Relaxed structures from a DFT study of an adlayer of CH on Ir(111)

They can include metastable forms and reference structures, such as a clean host or a free molecule. Learned potentials proposed many of the starting structures, and made any amorphous part.

A slab (C14H14Ir96), relaxed in rev-vdW-DF2 with the first 64 atoms held:
124
Lattice="10.9144 0 0 -5.4572 9.4522 0 0 0 27.5" pbc="T T F"
Ir 1.364 0.788 6
Ir 4.093 0.788 6
Ir 6.822 0.788 6
Ir 9.55 0.788 6
Ir 0 3.151 6
Ir 2.729 3.151 6
Ir 5.457 3.151 6
Ir 8.186 3.151 6
Ir -1.364 5.514 6
Ir 1.364 5.514 6
Ir 4.093 5.514 6
Ir 6.822 5.514 6
Ir -2.729 7.877 6
Ir 0 7.877 6
Ir 2.729 7.877 6
Ir 5.457 7.877 6
Ir 0 0 8.228
Ir 2.729 0 8.228
Ir 5.457 0 8.228
Ir 8.186 0 8.228
Ir -1.364 2.363 8.228
Ir 1.364 2.363 8.228
Ir 4.093 2.363 8.228
Ir 6.822 2.363 8.228
Ir -2.729 4.726 8.228
Ir 0 4.726 8.228
Ir 2.729 4.726 8.228
Ir 5.457 4.726 8.228
Ir -4.093 7.089 8.228
Ir -1.364 7.089 8.228
Ir 1.364 7.089 8.228
Ir 4.093 7.089 8.228
Ir 0 1.575 10.456
Ir 2.729 1.575 10.456
Ir 5.457 1.575 10.456
Ir 8.186 1.575 10.456
Ir -1.364 3.938 10.456
Ir 1.364 3.938 10.456
Ir 4.093 3.938 10.456
Ir 6.822 3.938 10.456
Ir -2.729 6.301 10.456
Ir 0 6.301 10.456
Ir 2.729 6.301 10.456
Ir 5.457 6.301 10.456
Ir -4.093 8.665 10.456
Ir -1.364 8.665 10.456
Ir 1.364 8.665 10.456
Ir 4.093 8.665 10.456
Ir 1.364 0.788 12.684
Ir 4.093 0.788 12.684
Ir 6.822 0.788 12.684
Ir 9.55 0.788 12.684
Ir 0 3.151 12.684
Ir 2.729 3.151 12.684
Ir 5.457 3.151 12.684
Ir 8.186 3.151 12.684
Ir -1.364 5.514 12.684
Ir 1.364 5.514 12.684
Ir 4.093 5.514 12.684
Ir 6.822 5.514 12.684
Ir -2.729 7.877 12.684
Ir 0 7.877 12.684
Ir 2.729 7.877 12.684
Ir 5.457 7.877 12.684
Ir 2.731 4.725 14.84
Ir 2.731 0.004 14.905
Ir 8.188 0 14.899
Ir -1.363 2.361 14.899
Ir 1.37 2.375 14.901
Ir 4.092 2.372 14.9
Ir 6.823 2.362 14.901
Ir -2.726 4.723 14.905
Ir 0.014 4.726 14.896
Ir 5.449 4.723 14.9
Ir -1.359 7.086 14.9
Ir 1.372 7.077 14.896
Ir 4.086 7.077 14.901
Ir 6.819 7.086 14.905
Ir -5.455 9.451 14.903
Ir 0.004 9.451 14.905
Ir 2.728 1.573 17.221
Ir 1.39 3.965 17.175
Ir 4.053 3.962 17.184
Ir -0.021 6.314 17.219
Ir 2.719 6.267 17.174
Ir 5.459 6.303 17.221
Ir 0.023 1.606 17.305
Ir 5.426 1.604 17.307
Ir 8.18 1.579 17.308
Ir -1.338 3.957 17.305
Ir 6.782 3.951 17.307
Ir -2.739 6.291 17.338
Ir 1.362 8.633 17.305
Ir 4.078 8.629 17.305
Ir -4.112 8.675 17.338
Ir -1.361 8.679 17.338
C 6.804 0.78 18.526
C 9.564 0.779 18.522
C 1.413 0.853 18.535
C 4.042 0.853 18.539
C 0.126 3.229 18.515
C 5.325 3.227 18.519
C 8.184 3.169 18.526
C 2.717 4.733 18.485
C -1.292 5.531 18.538
C 6.739 5.525 18.539
C 2.723 7.729 18.514
C 0.022 7.807 18.537
C 5.425 7.801 18.535
C -2.733 7.88 18.564
H 6.801 0.776 19.624
H 9.569 0.777 19.62
H 1.426 0.861 19.633
H 4.029 0.86 19.636
H 0.143 3.237 19.612
H 5.313 3.234 19.617
H 8.186 3.174 19.624
H 2.712 4.736 19.582
H -1.276 5.536 19.635
H 6.727 5.533 19.636
H 2.725 7.71 19.612
H 0.025 7.79 19.635
H 5.425 7.786 19.633
H -2.731 7.879 19.662

A slab (C14H14Ir96), relaxed in rev-vdW-DF2 with the first 64 atoms held:
124
Lattice="10.9144 0 0 -5.4572 9.4522 0 0 0 27.5" pbc="T T F"
Ir 1.364 0.788 6
Ir 4.093 0.788 6
Ir 6.822 0.788 6
Ir 9.55 0.788 6
Ir 0 3.151 6
Ir 2.729 3.151 6
Ir 5.457 3.151 6
Ir 8.186 3.151 6
Ir -1.364 5.514 6
Ir 1.364 5.514 6
Ir 4.093 5.514 6
Ir 6.822 5.514 6
Ir -2.729 7.877 6
Ir 0 7.877 6
Ir 2.729 7.877 6
Ir 5.457 7.877 6
Ir 0 0 8.228
Ir 2.729 0 8.228
Ir 5.457 0 8.228
Ir 8.186 0 8.228
Ir -1.364 2.363 8.228
Ir 1.364 2.363 8.228
Ir 4.093 2.363 8.228
Ir 6.822 2.363 8.228
Ir -2.729 4.726 8.228
Ir 0 4.726 8.228
Ir 2.729 4.726 8.228
Ir 5.457 4.726 8.228
Ir -4.093 7.089 8.228
Ir -1.364 7.089 8.228
Ir 1.364 7.089 8.228
Ir 4.093 7.089 8.228
Ir 0 1.575 10.456
Ir 2.729 1.575 10.456
Ir 5.457 1.575 10.456
Ir 8.186 1.575 10.456
Ir -1.364 3.938 10.456
Ir 1.364 3.938 10.456
Ir 4.093 3.938 10.456
Ir 6.822 3.938 10.456
Ir -2.729 6.301 10.456
Ir 0 6.301 10.456
Ir 2.729 6.301 10.456
Ir 5.457 6.301 10.456
Ir -4.093 8.665 10.456
Ir -1.364 8.665 10.456
Ir 1.364 8.665 10.456
Ir 4.093 8.665 10.456
Ir 1.364 0.788 12.684
Ir 4.093 0.788 12.684
Ir 6.822 0.788 12.684
Ir 9.55 0.788 12.684
Ir 0 3.151 12.684
Ir 2.729 3.151 12.684
Ir 5.457 3.151 12.684
Ir 8.186 3.151 12.684
Ir -1.364 5.514 12.684
Ir 1.364 5.514 12.684
Ir 4.093 5.514 12.684
Ir 6.822 5.514 12.684
Ir -2.729 7.877 12.684
Ir 0 7.877 12.684
Ir 2.729 7.877 12.684
Ir 5.457 7.877 12.684
Ir 1.358 2.359 14.892
Ir 4.085 2.373 14.912
Ir 6.82 2.363 14.889
Ir 9.55 2.356 14.908
Ir 0.001 4.724 14.903
Ir 2.729 4.732 14.882
Ir 5.461 4.737 14.886
Ir 8.183 4.725 14.912
Ir -1.368 7.082 14.89
Ir 1.37 7.081 14.883
Ir 4.099 7.092 14.901
Ir 6.82 7.09 14.911
Ir -5.454 9.447 14.907
Ir -2.732 9.446 14.877
Ir 0.008 9.433 14.912
Ir 2.739 9.448 14.889
Ir 5.429 1.549 17.111
Ir 2.808 1.592 17.2
Ir 1.389 3.924 17.243
Ir 4.096 3.889 17.192
Ir 0.006 6.326 17.243
Ir -1.306 8.723 17.206
Ir 1.335 8.684 17.193
Ir 0.024 1.577 17.285
Ir 8.145 1.561 17.27
Ir -1.373 3.932 17.274
Ir 6.793 3.895 17.271
Ir -2.712 6.316 17.291
Ir 2.729 6.295 17.285
Ir 5.468 6.287 17.289
Ir -4.035 8.693 17.308
Ir 4.094 8.671 17.288
C 0.018 0.003 18.519
C 2.867 0.082 18.5
C 1.46 2.342 18.477
C 6.66 2.263 18.477
C 9.531 2.347 18.498
C 0.016 4.736 18.473
C 2.781 4.671 18.478
C 5.399 4.658 18.491
C 8.16 4.715 18.5
C -4.082 7.1 18.521
C 4.095 7.085 18.514
C -1.33 7.184 18.478
C 1.347 7.16 18.479
C 2.649 9.43 18.492
H 0.007 0.008 19.617
H 2.864 0.083 19.598
H 6.662 2.263 19.576
H 9.525 2.347 19.596
H 1.469 2.353 19.575
H 0.033 4.745 19.571
H 2.777 4.656 19.576
H 5.393 4.656 19.588
H 8.159 4.704 19.598
H -4.084 7.088 19.619
H 4.095 7.086 19.612
H -1.313 7.185 19.576
H 1.334 7.162 19.577
H 2.643 9.425 19.59

A slab (C16H16Ir96), relaxed in rev-vdW-DF2 with the first 64 atoms held:
128
Lattice="10.9144 0 0 -5.4572 9.4522 0 0 0 27.5" pbc="T T F"
Ir 1.364 0.788 6
Ir 4.093 0.788 6
Ir 6.822 0.788 6
Ir 9.55 0.788 6
Ir 0 3.151 6
Ir 2.729 3.151 6
Ir 5.457 3.151 6
Ir 8.186 3.151 6
Ir -1.364 5.514 6
Ir 1.364 5.514 6
Ir 4.093 5.514 6
Ir 6.822 5.514 6
Ir -2.729 7.877 6
Ir 0 7.877 6
Ir 2.729 7.877 6
Ir 5.457 7.877 6
Ir 0 0 8.228
Ir 2.729 0 8.228
Ir 5.457 0 8.228
Ir 8.186 0 8.228
Ir -1.364 2.363 8.228
Ir 1.364 2.363 8.228
Ir 4.093 2.363 8.228
Ir 6.822 2.363 8.228
Ir -2.729 4.726 8.228
Ir 0 4.726 8.228
Ir 2.729 4.726 8.228
Ir 5.457 4.726 8.228
Ir -4.093 7.089 8.228
Ir -1.364 7.089 8.228
Ir 1.364 7.089 8.228
Ir 4.093 7.089 8.228
Ir 0 1.575 10.456
Ir 2.729 1.575 10.456
Ir 5.457 1.575 10.456
Ir 8.186 1.575 10.456
Ir -1.364 3.938 10.456
Ir 1.364 3.938 10.456
Ir 4.093 3.938 10.456
Ir 6.822 3.938 10.456
Ir -2.729 6.301 10.456
Ir 0 6.301 10.456
Ir 2.729 6.301 10.456
Ir 5.457 6.301 10.456
Ir -4.093 8.665 10.456
Ir -1.364 8.665 10.456
Ir 1.364 8.665 10.456
Ir 4.093 8.665 10.456
Ir 1.364 0.788 12.684
Ir 4.093 0.788 12.684
Ir 6.822 0.788 12.684
Ir 9.55 0.788 12.684
Ir 0 3.151 12.684
Ir 2.729 3.151 12.684
Ir 5.457 3.151 12.684
Ir 8.186 3.151 12.684
Ir -1.364 5.514 12.684
Ir 1.364 5.514 12.684
Ir 4.093 5.514 12.684
Ir 6.822 5.514 12.684
Ir -2.729 7.877 12.684
Ir 0 7.877 12.684
Ir 2.729 7.877 12.684
Ir 5.457 7.877 12.684
Ir -1.363 2.359 14.893
Ir 1.366 2.359 14.893
Ir 4.094 2.359 14.893
Ir 6.823 2.359 14.893
Ir -2.727 4.722 14.893
Ir 0.002 4.722 14.893
Ir 2.73 4.722 14.893
Ir 5.458 4.722 14.893
Ir -4.091 7.085 14.893
Ir -1.363 7.085 14.893
Ir 1.366 7.085 14.893
Ir 4.094 7.085 14.893
Ir -5.456 9.448 14.893
Ir -2.727 9.448 14.893
Ir 0.001 9.448 14.893
Ir 2.73 9.448 14.893
Ir -0.003 1.572 17.256
Ir 2.725 1.572 17.256
Ir 5.454 1.572 17.256
Ir 8.182 1.572 17.256
Ir -1.367 3.935 17.256
Ir 1.361 3.935 17.256
Ir 4.09 3.935 17.256
Ir 6.818 3.935 17.256
Ir -2.732 6.298 17.254
Ir -0.003 6.298 17.256
Ir 2.725 6.298 17.256
Ir 5.454 6.298 17.256
Ir -4.096 8.661 17.256
Ir -1.368 8.661 17.256
Ir 1.361 8.661 17.256
Ir 4.09 8.661 17.256
C 1.359 2.36 18.486
C 4.088 2.36 18.486
C 6.817 2.36 18.485
C 9.546 2.36 18.485
C -0.005 4.723 18.486
C 2.724 4.723 18.486
C 5.453 4.723 18.486
C 8.181 4.724 18.485
C -1.369 7.086 18.485
C 1.36 7.086 18.486
C 4.088 7.086 18.486
C 6.817 7.086 18.485
C -2.733 9.449 18.486
C -0.005 9.449 18.486
C 2.724 9.45 18.486
C 5.453 9.45 18.486
H 1.359 2.36 19.584
H 4.088 2.361 19.584
H 6.817 2.36 19.584
H 9.545 2.36 19.583
H -0.005 4.723 19.584
H 2.724 4.723 19.584
H 5.452 4.723 19.584
H 8.181 4.724 19.582
H -1.37 7.086 19.583
H 1.359 7.087 19.584
H 4.088 7.087 19.584
H 6.817 7.086 19.583
H -2.734 9.45 19.584
H -0.005 9.449 19.584
H 2.724 9.45 19.584
H 5.452 9.45 19.584

A slab (C16H16Ir96), relaxed in rev-vdW-DF2 with the first 64 atoms held:
128
Lattice="10.9144 0 0 -5.4572 9.4522 0 0 0 27.5" pbc="T T F"
Ir 1.364 0.788 6
Ir 4.093 0.788 6
Ir 6.822 0.788 6
Ir 9.55 0.788 6
Ir 0 3.151 6
Ir 2.729 3.151 6
Ir 5.457 3.151 6
Ir 8.186 3.151 6
Ir -1.364 5.514 6
Ir 1.364 5.514 6
Ir 4.093 5.514 6
Ir 6.822 5.514 6
Ir -2.729 7.877 6
Ir 0 7.877 6
Ir 2.729 7.877 6
Ir 5.457 7.877 6
Ir 0 0 8.228
Ir 2.729 0 8.228
Ir 5.457 0 8.228
Ir 8.186 0 8.228
Ir -1.364 2.363 8.228
Ir 1.364 2.363 8.228
Ir 4.093 2.363 8.228
Ir 6.822 2.363 8.228
Ir -2.729 4.726 8.228
Ir 0 4.726 8.228
Ir 2.729 4.726 8.228
Ir 5.457 4.726 8.228
Ir -4.093 7.089 8.228
Ir -1.364 7.089 8.228
Ir 1.364 7.089 8.228
Ir 4.093 7.089 8.228
Ir 0 1.575 10.456
Ir 2.729 1.575 10.456
Ir 5.457 1.575 10.456
Ir 8.186 1.575 10.456
Ir -1.364 3.938 10.456
Ir 1.364 3.938 10.456
Ir 4.093 3.938 10.456
Ir 6.822 3.938 10.456
Ir -2.729 6.301 10.456
Ir 0 6.301 10.456
Ir 2.729 6.301 10.456
Ir 5.457 6.301 10.456
Ir -4.093 8.665 10.456
Ir -1.364 8.665 10.456
Ir 1.364 8.665 10.456
Ir 4.093 8.665 10.456
Ir 1.364 0.788 12.684
Ir 4.093 0.788 12.684
Ir 6.822 0.788 12.684
Ir 9.55 0.788 12.684
Ir 0 3.151 12.684
Ir 2.729 3.151 12.684
Ir 5.457 3.151 12.684
Ir 8.186 3.151 12.684
Ir -1.364 5.514 12.684
Ir 1.364 5.514 12.684
Ir 4.093 5.514 12.684
Ir 6.822 5.514 12.684
Ir -2.729 7.877 12.684
Ir 0 7.877 12.684
Ir 2.729 7.877 12.684
Ir 5.457 7.877 12.684
Ir -1.36 2.361 14.894
Ir 1.369 2.361 14.894
Ir 4.097 2.361 14.894
Ir 6.826 2.361 14.894
Ir -2.724 4.724 14.894
Ir 0.004 4.724 14.893
Ir 2.733 4.724 14.894
Ir 5.462 4.724 14.893
Ir -4.088 7.087 14.894
Ir -1.36 7.087 14.894
Ir 1.369 7.087 14.894
Ir 4.098 7.087 14.894
Ir -2.724 9.45 14.894
Ir 2.733 9.45 14.893
Ir -5.453 9.45 14.894
Ir 0.004 9.45 14.894
Ir -0.019 1.586 17.287
Ir 2.709 1.587 17.287
Ir 5.437 1.587 17.287
Ir 8.166 1.587 17.287
Ir -1.384 3.95 17.287
Ir 6.802 3.95 17.287
Ir 1.345 3.95 17.287
Ir 4.073 3.95 17.287
Ir -2.748 6.313 17.287
Ir -0.02 6.313 17.287
Ir 2.709 6.313 17.287
Ir 5.438 6.313 17.287
Ir -4.112 8.676 17.287
Ir -1.384 8.676 17.287
Ir 1.344 8.676 17.286
Ir 4.073 8.676 17.287
C 1.347 0.798 18.52
C 4.076 0.798 18.52
C 6.804 0.798 18.519
C 9.533 0.797 18.52
C -0.017 3.161 18.52
C 2.711 3.161 18.52
C 5.441 3.161 18.52
C 8.169 3.161 18.52
C -1.382 5.524 18.52
C 1.347 5.524 18.52
C 4.075 5.524 18.52
C 6.804 5.524 18.52
C -2.746 7.887 18.52
C -0.017 7.887 18.52
C 2.712 7.887 18.519
C 5.44 7.887 18.52
H 1.35 0.796 19.618
H 4.079 0.796 19.618
H 6.806 0.796 19.617
H 9.536 0.795 19.618
H -0.015 3.159 19.618
H 2.714 3.159 19.618
H 5.444 3.159 19.618
H 8.172 3.159 19.618
H -1.379 5.522 19.618
H 1.351 5.522 19.618
H 4.078 5.522 19.618
H 6.807 5.522 19.618
H -2.743 7.885 19.618
H -0.014 7.885 19.618
H 2.714 7.885 19.617
H 5.443 7.885 19.618
